Relaxed structures from a DFT study of Ta(NH2)I3 adsorbed on N-terminated ε-TaN(10-11)

They can include metastable forms and reference structures, such as a clean host or a free molecule. Learned potentials proposed many of the starting structures, and made any amorphous part.

A slab (H2I3N49Ta49), relaxed in rev-vdW-DF2 with the first 56 atoms held:
103
Lattice="10.7408 0 0 0 10.4199 0 0 0 25" pbc="T T F"
N 3.712 1.023 6
N 9.083 3.628 6
N 3.712 6.233 6
N 9.083 8.838 6
Ta 5.541 0 6.553
Ta 0.17 2.605 6.553
Ta 5.541 5.21 6.553
Ta 0.17 7.815 6.553
Ta 2.224 0 6.961
N 7.594 0.559 6.961
Ta 7.594 2.605 6.961
N 2.224 3.164 6.961
Ta 2.224 5.21 6.961
N 7.594 5.769 6.961
Ta 7.594 7.815 6.961
N 2.224 8.374 6.961
Ta 9.648 0 7.369
Ta 4.277 2.605 7.369
Ta 9.648 5.21 7.369
Ta 4.277 7.815 7.369
N 0.735 1.023 7.922
N 6.106 3.628 7.922
N 0.735 6.233 7.922
N 6.106 8.838 7.922
N 5.292 1.023 8.447
N 10.662 3.628 8.447
N 5.292 6.233 8.447
N 10.662 8.838 8.447
Ta 7.12 0 9
Ta 1.75 2.605 9
Ta 7.12 5.21 9
Ta 1.75 7.815 9
Ta 3.803 0 9.408
N 9.174 0.559 9.408
Ta 9.174 2.605 9.408
N 3.803 3.164 9.408
Ta 3.803 5.21 9.408
N 9.174 5.769 9.408
Ta 9.174 7.815 9.408
N 3.803 8.374 9.408
Ta 0.486 0 9.816
Ta 5.857 2.605 9.816
Ta 0.486 5.21 9.816
Ta 5.857 7.815 9.816
N 2.315 1.023 10.369
N 7.685 3.628 10.369
N 2.315 6.233 10.369
N 7.685 8.838 10.369
N 6.872 1.023 10.894
N 1.501 3.628 10.894
N 6.872 6.233 10.894
N 1.501 8.838 10.894
Ta 8.7 0 11.447
Ta 3.33 2.605 11.447
Ta 8.7 5.21 11.447
Ta 3.33 7.815 11.447
N 0.025 0.571 11.824
N 5.386 3.157 11.848
Ta 5.387 5.199 11.843
N 5.382 8.363 11.847
Ta 5.39 10.408 11.846
Ta 0.013 2.61 11.867
N 0.025 5.77 11.862
Ta 0.02 7.812 11.854
Ta 7.442 2.617 12.275
Ta 2.081 5.207 12.274
Ta 7.431 7.812 12.265
Ta 2.08 10.404 12.268
N 3.899 1.01 12.782
N 9.259 3.642 12.815
N 3.902 6.234 12.784
N 9.254 8.837 12.779
N 8.424 6.225 13.335
N 3.054 8.785 13.336
N 8.419 0.995 13.36
N 3.053 3.571 13.393
Ta 10.311 0.028 13.844
Ta 5.001 2.557 13.906
Ta 10.349 5.237 13.937
Ta 4.981 7.79 13.916
Ta 6.859 5.217 14.245
N 1.622 0.545 14.302
N 6.98 3.221 14.275
N 1.621 5.832 14.284
Ta 1.504 7.825 14.292
N 6.999 8.371 14.346
Ta 6.854 10.39 14.304
Ta 1.465 2.596 14.364
Ta 9.084 7.866 14.586
Ta 9.093 2.589 14.681
Ta 3.69 5.225 14.653
Ta 3.711 10.34 14.673
N 5.358 0.997 15.125
N 10.695 3.638 15.158
N 5.369 6.159 15.157
N 10.693 8.891 15.31
Ta 1.101 10.226 16.227
N 3.185 0.013 16.748
I 8.052 1.23 16.919
I 2.947 3.686 16.871
H 3.477 0.876 17.227
H 3.509 9.64 17.309
I 0.499 9.802 18.838

A slab (H2I3N49Ta49), relaxed in rev-vdW-DF2 with the first 56 atoms held:
103
Lattice="10.7408 0 0 0 10.4199 0 0 0 25" pbc="T T F"
N 3.712 1.023 6
N 9.083 3.628 6
N 3.712 6.233 6
N 9.083 8.838 6
Ta 5.541 0 6.553
Ta 0.17 2.605 6.553
Ta 5.541 5.21 6.553
Ta 0.17 7.815 6.553
Ta 2.224 0 6.961
N 7.594 0.559 6.961
Ta 7.594 2.605 6.961
N 2.224 3.164 6.961
Ta 2.224 5.21 6.961
N 7.594 5.769 6.961
Ta 7.594 7.815 6.961
N 2.224 8.374 6.961
Ta 9.648 0 7.369
Ta 4.277 2.605 7.369
Ta 9.648 5.21 7.369
Ta 4.277 7.815 7.369
N 0.735 1.023 7.922
N 6.106 3.628 7.922
N 0.735 6.233 7.922
N 6.106 8.838 7.922
N 5.292 1.023 8.447
N 10.662 3.628 8.447
N 5.292 6.233 8.447
N 10.662 8.838 8.447
Ta 7.12 0 9
Ta 1.75 2.605 9
Ta 7.12 5.21 9
Ta 1.75 7.815 9
Ta 3.803 0 9.408
N 9.174 0.559 9.408
Ta 9.174 2.605 9.408
N 3.803 3.164 9.408
Ta 3.803 5.21 9.408
N 9.174 5.769 9.408
Ta 9.174 7.815 9.408
N 3.803 8.374 9.408
Ta 0.486 0 9.816
Ta 5.857 2.605 9.816
Ta 0.486 5.21 9.816
Ta 5.857 7.815 9.816
N 2.315 1.023 10.369
N 7.685 3.628 10.369
N 2.315 6.233 10.369
N 7.685 8.838 10.369
N 6.872 1.023 10.894
N 1.501 3.628 10.894
N 6.872 6.233 10.894
N 1.501 8.838 10.894
Ta 8.7 0 11.447
Ta 3.33 2.605 11.447
Ta 8.7 5.21 11.447
Ta 3.33 7.815 11.447
N 5.386 3.162 11.845
N 0.011 5.763 11.85
N 5.391 8.391 11.794
Ta 5.387 0.011 11.854
N 0.024 0.547 11.86
Ta 0.028 2.59 11.857
Ta 5.388 5.206 11.859
Ta 0.011 7.812 11.85
Ta 2.088 0.009 12.292
Ta 7.44 2.606 12.273
Ta 2.059 5.195 12.27
Ta 7.44 7.807 12.277
N 3.89 1.027 12.809
N 9.274 3.625 12.789
N 3.861 6.226 12.764
N 9.266 8.838 12.799
N 3.056 8.813 13.343
N 8.45 0.994 13.363
N 3.076 3.601 13.405
N 8.424 6.188 13.384
Ta 4.92 7.792 13.783
Ta 10.385 0.004 13.922
Ta 4.999 2.603 13.895
Ta 10.36 5.206 13.908
Ta 1.486 7.801 14.245
Ta 6.848 0.009 14.284
N 1.675 0.584 14.342
Ta 1.48 2.588 14.324
N 7.01 3.212 14.314
Ta 6.849 5.208 14.306
N 1.61 5.799 14.294
N 6.99 8.373 14.324
Ta 9.104 2.615 14.586
Ta 3.701 5.288 14.652
Ta 9.091 7.807 14.675
Ta 3.817 10.339 14.703
N 5.37 1.068 15.134
N 10.694 3.61 15.173
N 0.02 8.78 15.159
N 5.355 6.318 15.3
Ta 5.937 8.184 16.134
N 4.274 9.457 16.79
I 2.969 3.65 16.855
I 8.106 6.238 16.966
I 7.883 10.188 17.034
H 3.505 8.918 17.207
H 4.525 10.198 17.459

A slab (H2I3N49Ta49), relaxed in rev-vdW-DF2 with the first 56 atoms held:
103
Lattice="10.7408 0 0 0 10.4199 0 0 0 25" pbc="T T F"
N 3.712 1.023 6
N 9.083 3.628 6
N 3.712 6.233 6
N 9.083 8.838 6
Ta 5.541 0 6.553
Ta 0.17 2.605 6.553
Ta 5.541 5.21 6.553
Ta 0.17 7.815 6.553
Ta 2.224 0 6.961
N 7.594 0.559 6.961
Ta 7.594 2.605 6.961
N 2.224 3.164 6.961
Ta 2.224 5.21 6.961
N 7.594 5.769 6.961
Ta 7.594 7.815 6.961
N 2.224 8.374 6.961
Ta 9.648 0 7.369
Ta 4.277 2.605 7.369
Ta 9.648 5.21 7.369
Ta 4.277 7.815 7.369
N 0.735 1.023 7.922
N 6.106 3.628 7.922
N 0.735 6.233 7.922
N 6.106 8.838 7.922
N 5.292 1.023 8.447
N 10.662 3.628 8.447
N 5.292 6.233 8.447
N 10.662 8.838 8.447
Ta 7.12 0 9
Ta 1.75 2.605 9
Ta 7.12 5.21 9
Ta 1.75 7.815 9
Ta 3.803 0 9.408
N 9.174 0.559 9.408
Ta 9.174 2.605 9.408
N 3.803 3.164 9.408
Ta 3.803 5.21 9.408
N 9.174 5.769 9.408
Ta 9.174 7.815 9.408
N 3.803 8.374 9.408
Ta 0.486 0 9.816
Ta 5.857 2.605 9.816
Ta 0.486 5.21 9.816
Ta 5.857 7.815 9.816
N 2.315 1.023 10.369
N 7.685 3.628 10.369
N 2.315 6.233 10.369
N 7.685 8.838 10.369
N 6.872 1.023 10.894
N 1.501 3.628 10.894
N 6.872 6.233 10.894
N 1.501 8.838 10.894
Ta 8.7 0 11.447
Ta 3.33 2.605 11.447
Ta 8.7 5.21 11.447
Ta 3.33 7.815 11.447
Ta 5.387 -0.001 11.85
N 0.026 0.575 11.821
Ta 5.394 5.195 11.846
N 0.01 5.766 11.841
Ta 0.012 2.616 11.859
N 5.387 3.155 11.864
Ta 0.018 7.814 11.865
N 5.39 8.37 11.853
Ta 2.085 10.409 12.246
Ta 7.437 2.614 12.281
Ta 2.062 5.201 12.268
Ta 7.443 7.812 12.283
N 3.898 1.027 12.782
N 9.257 3.638 12.804
N 3.904 6.218 12.779
N 9.25 8.854 12.78
N 3.031 3.587 13.333
N 8.416 1.001 13.357
N 8.446 6.203 13.39
N 3.074 8.773 13.368
Ta 10.306 0.037 13.825
Ta 10.366 5.21 13.903
Ta 5 7.783 13.905
Ta 4.971 2.589 13.954
N 1.615 0.589 14.199
N 6.979 3.216 14.301
Ta 6.852 5.203 14.317
N 1.654 5.763 14.332
Ta 1.495 7.791 14.292
N 6.992 8.425 14.305
Ta 6.846 10.415 14.314
Ta 1.522 2.649 14.411
Ta 3.708 5.218 14.583
Ta 9.14 7.859 14.636
Ta 3.683 10.385 14.636
Ta 9.099 2.586 14.657
N 5.328 0.969 15.167
N 10.688 3.655 15.173
N 5.318 6.199 15.167
N 0.019 8.913 15.315
Ta 1.242 10.418 16.062
N 1.517 1.972 16.71
I 8.299 6.256 16.828
I 3.13 8.479 16.907
I 8.173 1.22 16.981
H 2.407 2.267 17.119
H 0.762 2.545 17.102

A slab (H2I3N49Ta49), relaxed in rev-vdW-DF2 with the first 56 atoms held:
103
Lattice="10.7408 0 0 0 10.4199 0 0 0 25" pbc="T T F"
N 3.712 1.023 6
N 9.083 3.628 6
N 3.712 6.233 6
N 9.083 8.838 6
Ta 5.541 0 6.553
Ta 0.17 2.605 6.553
Ta 5.541 5.21 6.553
Ta 0.17 7.815 6.553
Ta 2.224 0 6.961
N 7.594 0.559 6.961
Ta 7.594 2.605 6.961
N 2.224 3.164 6.961
Ta 2.224 5.21 6.961
N 7.594 5.769 6.961
Ta 7.594 7.815 6.961
N 2.224 8.374 6.961
Ta 9.648 0 7.369
Ta 4.277 2.605 7.369
Ta 9.648 5.21 7.369
Ta 4.277 7.815 7.369
N 0.735 1.023 7.922
N 6.106 3.628 7.922
N 0.735 6.233 7.922
N 6.106 8.838 7.922
N 5.292 1.023 8.447
N 10.662 3.628 8.447
N 5.292 6.233 8.447
N 10.662 8.838 8.447
Ta 7.12 0 9
Ta 1.75 2.605 9
Ta 7.12 5.21 9
Ta 1.75 7.815 9
Ta 3.803 0 9.408
N 9.174 0.559 9.408
Ta 9.174 2.605 9.408
N 3.803 3.164 9.408
Ta 3.803 5.21 9.408
N 9.174 5.769 9.408
Ta 9.174 7.815 9.408
N 3.803 8.374 9.408
Ta 0.486 0 9.816
Ta 5.857 2.605 9.816
Ta 0.486 5.21 9.816
Ta 5.857 7.815 9.816
N 2.315 1.023 10.369
N 7.685 3.628 10.369
N 2.315 6.233 10.369
N 7.685 8.838 10.369
N 6.872 1.023 10.894
N 1.501 3.628 10.894
N 6.872 6.233 10.894
N 1.501 8.838 10.894
Ta 8.7 0 11.447
Ta 3.33 2.605 11.447
Ta 8.7 5.21 11.447
Ta 3.33 7.815 11.447
N 0.027 0.588 11.801
N 0.01 5.761 11.846
N 5.385 8.363 11.848
Ta 0.013 2.612 11.852
N 5.387 3.152 11.866
Ta 5.393 5.191 11.85
Ta 0.025 7.799 11.854
Ta 5.389 10.409 11.863
Ta 2.075 0.002 12.27
Ta 7.442 2.612 12.273
Ta 2.065 5.194 12.27
Ta 7.446 7.806 12.276
N 3.901 1.027 12.801
N 9.259 3.639 12.802
N 3.898 6.217 12.787
N 9.26 8.829 12.789
N 8.413 1.012 13.354
N 3.007 3.573 13.356
N 8.429 6.226 13.39
N 3.077 8.796 13.353
Ta 10.309 0.007 13.81
Ta 4.981 2.603 13.942
Ta 10.354 5.206 13.925
Ta 4.988 7.806 13.909
N 1.627 0.54 14.299
N 6.983 3.202 14.302
Ta 6.86 5.207 14.269
N 1.635 5.765 14.325
Ta 1.537 7.769 14.258
N 6.989 8.401 14.31
Ta 6.867 10.398 14.267
Ta 1.514 2.571 14.438
Ta 3.723 5.215 14.589
Ta 3.739 10.4 14.65
Ta 9.083 2.618 14.659
Ta 9.074 7.889 14.678
N 5.375 0.95 15.161
N 10.717 3.643 15.155
N 5.364 6.187 15.157
N 0.081 8.844 15.157
Ta 0.035 0.093 16.355
N 1.329 1.797 16.646
I 2.695 9.041 17.012
H 2.242 1.635 17.078
H 0.886 2.568 17.16
I 8.602 1.723 17.321
I 9.036 8.372 17.554

A slab (H2I3N49Ta49), relaxed in rev-vdW-DF2 with the first 56 atoms held:
103
Lattice="10.7408 0 0 0 10.4199 0 0 0 25" pbc="T T F"
N 3.712 1.023 6
N 9.083 3.628 6
N 3.712 6.233 6
N 9.083 8.838 6
Ta 5.541 0 6.553
Ta 0.17 2.605 6.553
Ta 5.541 5.21 6.553
Ta 0.17 7.815 6.553
Ta 2.224 0 6.961
N 7.594 0.559 6.961
Ta 7.594 2.605 6.961
N 2.224 3.164 6.961
Ta 2.224 5.21 6.961
N 7.594 5.769 6.961
Ta 7.594 7.815 6.961
N 2.224 8.374 6.961
Ta 9.648 0 7.369
Ta 4.277 2.605 7.369
Ta 9.648 5.21 7.369
Ta 4.277 7.815 7.369
N 0.735 1.023 7.922
N 6.106 3.628 7.922
N 0.735 6.233 7.922
N 6.106 8.838 7.922
N 5.292 1.023 8.447
N 10.662 3.628 8.447
N 5.292 6.233 8.447
N 10.662 8.838 8.447
Ta 7.12 0 9
Ta 1.75 2.605 9
Ta 7.12 5.21 9
Ta 1.75 7.815 9
Ta 3.803 0 9.408
N 9.174 0.559 9.408
Ta 9.174 2.605 9.408
N 3.803 3.164 9.408
Ta 3.803 5.21 9.408
N 9.174 5.769 9.408
Ta 9.174 7.815 9.408
N 3.803 8.374 9.408
Ta 0.486 0 9.816
Ta 5.857 2.605 9.816
Ta 0.486 5.21 9.816
Ta 5.857 7.815 9.816
N 2.315 1.023 10.369
N 7.685 3.628 10.369
N 2.315 6.233 10.369
N 7.685 8.838 10.369
N 6.872 1.023 10.894
N 1.501 3.628 10.894
N 6.872 6.233 10.894
N 1.501 8.838 10.894
Ta 8.7 0 11.447
Ta 3.33 2.605 11.447
Ta 8.7 5.21 11.447
Ta 3.33 7.815 11.447
N 0.029 0.572 11.826
Ta 5.393 5.19 11.843
N 5.378 8.361 11.845
Ta 5.388 10.409 11.846
Ta 0.017 2.61 11.868
N 5.386 3.153 11.857
N 0.015 5.771 11.853
Ta 0.028 7.812 11.86
Ta 7.437 2.611 12.271
Ta 2.068 5.203 12.267
Ta 7.432 7.812 12.265
Ta 2.086 10.407 12.282
N 3.901 1.017 12.782
N 9.252 3.645 12.802
N 3.904 6.213 12.787
N 9.263 8.847 12.777
N 8.422 6.226 13.346
N 3.038 8.768 13.343
N 8.43 1.003 13.357
N 3.03 3.583 13.351
Ta 10.322 0.054 13.853
Ta 4.987 2.583 13.936
Ta 10.356 5.231 13.921
Ta 4.986 7.803 13.917
N 6.972 3.22 14.285
Ta 6.848 5.218 14.259
N 1.653 5.742 14.318
N 7.012 8.379 14.344
Ta 6.853 10.397 14.293
N 1.647 0.57 14.353
Ta 1.486 2.633 14.38
Ta 1.543 7.785 14.381
Ta 3.699 5.228 14.6
Ta 9.101 7.879 14.565
Ta 9.067 2.609 14.655
Ta 3.746 10.326 14.668
N 5.378 0.998 15.13
N 10.672 3.644 15.143
N 5.358 6.18 15.158
N 10.673 8.95 15.287
Ta 1.238 10.14 16.218
N 3.362 10.173 16.76
I 8.219 1.064 16.899
H 3.677 9.281 17.154
H 3.739 0.519 17.326
I 1.598 7.484 17.41
I 1.514 2.257 17.491
